Relaxed structures from a DFT study of atomic Cl adsorbed on Si-terminated MnP-type RhSi(011) (axes b < a < c)

They can include metastable forms and reference structures, such as a clean host or a free molecule. Learned potentials proposed many of the starting structures, and made any amorphous part.

A slab (ClRh48Si48), relaxed in rev-vdW-DF2 with the first 48 atoms held:
97
Lattice="13.2151 0 0 -5.5688 11.9845 0 0 0 22.5" pbc="T T F"
Si 12.645 1.027 6
Si 5.431 1.414 6
Si 7.949 4.023 6
Si 0.735 4.41 6
Si 3.253 7.019 6
Si 9.255 7.406 6
Si -1.443 10.016 6
Si 4.559 10.403 6
Rh 10.353 0.718 6.726
Rh 1.421 2.201 6.726
Rh 5.657 3.714 6.726
Rh 9.94 5.197 6.726
Rh 0.961 6.71 6.726
Rh 5.244 8.194 6.726
Rh -3.735 9.707 6.726
Rh 0.548 11.19 6.726
Rh 3.475 0.243 6.992
Rh 7.711 1.756 6.992
Rh -1.221 3.239 6.992
Rh 3.015 4.752 6.992
Rh 7.298 6.235 6.992
Rh -1.681 7.748 6.992
Rh 2.602 9.231 6.992
Rh 6.838 10.744 6.992
Si 3.701 2.543 7.718
Si 9.702 2.93 7.718
Si -0.995 5.539 7.718
Si 5.006 5.926 7.718
Si 7.524 8.535 7.718
Si 0.31 8.922 7.718
Si 2.828 11.531 7.718
Si -4.386 11.918 7.718
Si 0.161 2.173 8.795
Si 6.162 2.559 8.795
Si 8.68 5.169 8.795
Si 1.466 5.556 8.795
Si 3.984 8.165 8.795
Si -3.23 8.552 8.795
Si -0.712 11.161 8.795
Si 5.289 11.548 8.795
Rh 6.848 0.35 9.521
Rh 11.084 1.863 9.521
Rh 2.152 3.346 9.521
Rh 6.388 4.859 9.521
Rh -2.544 6.343 9.521
Rh 1.692 7.856 9.521
Rh 5.975 9.339 9.521
Rh -3.004 10.852 9.521
Rh 4.225 1.395 9.73
Rh 8.442 2.919 9.731
Rh -0.473 4.389 9.727
Rh 3.743 5.921 9.728
Rh 8.047 7.387 9.73
Rh -0.954 8.912 9.723
Rh 3.352 10.383 9.714
Rh 7.567 11.909 9.73
Si 9.124 0.704 10.485
Si 1.929 1.083 10.48
Si 4.429 3.708 10.476
Si 10.448 4.082 10.488
Si -0.261 6.708 10.484
Si 5.75 7.077 10.478
Si 8.251 9.697 10.48
Si 1.059 10.066 10.472
Si 5.622 0.46 11.673
Si 11.706 0.802 11.667
Si 0.917 3.461 11.662
Si 7.018 3.792 11.666
Si 9.45 6.463 11.668
Si 2.272 6.818 11.703
Si 4.74 9.464 11.659
Si -2.38 9.778 11.662
Rh 3.015 4.585 12.245
Rh -1.666 7.568 12.24
Rh 2.447 9.173 12.217
Rh 3.317 0.171 12.254
Rh 7.71 1.578 12.263
Rh -1.384 3.172 12.264
Rh 7.14 6.168 12.253
Rh 6.841 10.575 12.26
Rh 0.721 1.173 12.503
Rh 5.018 2.646 12.494
Rh 9.24 4.177 12.509
Rh 0.322 5.633 12.468
Rh 4.534 7.165 12.491
Rh 8.84 8.638 12.499
Rh -0.16 10.138 12.47
Rh 4.146 11.639 12.508
Si 9.935 1.958 13.047
Si 2.718 2.353 13.036
Si 5.239 4.956 13.03
Si 6.531 8.341 13.036
Si -4.146 10.943 13.041
Si -1.97 5.36 13.063
Si 1.836 11.309 13.056
Si 0.544 7.95 13.268
Cl 0.796 7.793 15.342

A slab (ClRh48Si48), relaxed in rev-vdW-DF2 with the first 48 atoms held:
97
Lattice="13.2151 0 0 -5.5688 11.9845 0 0 0 22.5" pbc="T T F"
Si 12.645 1.027 6
Si 5.431 1.414 6
Si 7.949 4.023 6
Si 0.735 4.41 6
Si 3.253 7.019 6
Si 9.255 7.406 6
Si -1.443 10.016 6
Si 4.559 10.403 6
Rh 10.353 0.718 6.726
Rh 1.421 2.201 6.726
Rh 5.657 3.714 6.726
Rh 9.94 5.197 6.726
Rh 0.961 6.71 6.726
Rh 5.244 8.194 6.726
Rh -3.735 9.707 6.726
Rh 0.548 11.19 6.726
Rh 3.475 0.243 6.992
Rh 7.711 1.756 6.992
Rh -1.221 3.239 6.992
Rh 3.015 4.752 6.992
Rh 7.298 6.235 6.992
Rh -1.681 7.748 6.992
Rh 2.602 9.231 6.992
Rh 6.838 10.744 6.992
Si 3.701 2.543 7.718
Si 9.702 2.93 7.718
Si -0.995 5.539 7.718
Si 5.006 5.926 7.718
Si 7.524 8.535 7.718
Si 0.31 8.922 7.718
Si 2.828 11.531 7.718
Si -4.386 11.918 7.718
Si 0.161 2.173 8.795
Si 6.162 2.559 8.795
Si 8.68 5.169 8.795
Si 1.466 5.556 8.795
Si 3.984 8.165 8.795
Si -3.23 8.552 8.795
Si -0.712 11.161 8.795
Si 5.289 11.548 8.795
Rh 6.848 0.35 9.521
Rh 11.084 1.863 9.521
Rh 2.152 3.346 9.521
Rh 6.388 4.859 9.521
Rh -2.544 6.343 9.521
Rh 1.692 7.856 9.521
Rh 5.975 9.339 9.521
Rh -3.004 10.852 9.521
Rh 4.228 1.405 9.743
Rh 8.446 2.924 9.743
Rh -0.477 4.394 9.734
Rh 3.747 5.915 9.73
Rh -0.948 8.913 9.738
Rh 3.349 10.384 9.734
Rh 7.568 11.909 9.732
Rh 8.041 7.387 9.76
Si 9.13 0.706 10.487
Si 1.928 1.088 10.484
Si 4.405 3.711 10.486
Si 10.435 4.085 10.507
Si -0.264 6.702 10.49
Si 5.739 7.082 10.5
Si 8.246 9.711 10.481
Si 1.06 10.072 10.488
Si 6.993 3.77 11.593
Si 9.477 6.493 11.627
Si 5.626 0.47 11.665
Si 11.701 0.812 11.664
Si 0.914 3.476 11.662
Si 2.33 6.8 11.665
Si 4.751 9.468 11.665
Si -2.367 9.804 11.667
Rh 3.324 0.193 12.274
Rh 7.716 1.584 12.261
Rh -1.397 3.188 12.265
Rh 3.005 4.586 12.284
Rh 7.185 6.148 12.275
Rh -1.672 7.589 12.283
Rh 2.459 9.169 12.276
Rh 6.841 10.588 12.271
Rh 0.712 1.181 12.503
Rh 5.026 2.66 12.504
Rh 0.323 5.652 12.514
Rh 4.567 7.161 12.534
Rh 8.841 8.653 12.491
Rh -0.143 10.167 12.51
Rh 4.149 11.645 12.513
Rh 9.213 4.193 12.589
Si 0.562 7.955 13.049
Si -4.141 10.956 13.037
Si 9.939 1.972 13.063
Si 2.705 2.359 13.05
Si 5.216 4.951 13.06
Si -1.968 5.361 13.061
Si 6.531 8.372 13.064
Si 1.848 11.345 13.062
Cl 7.763 5.08 14.511
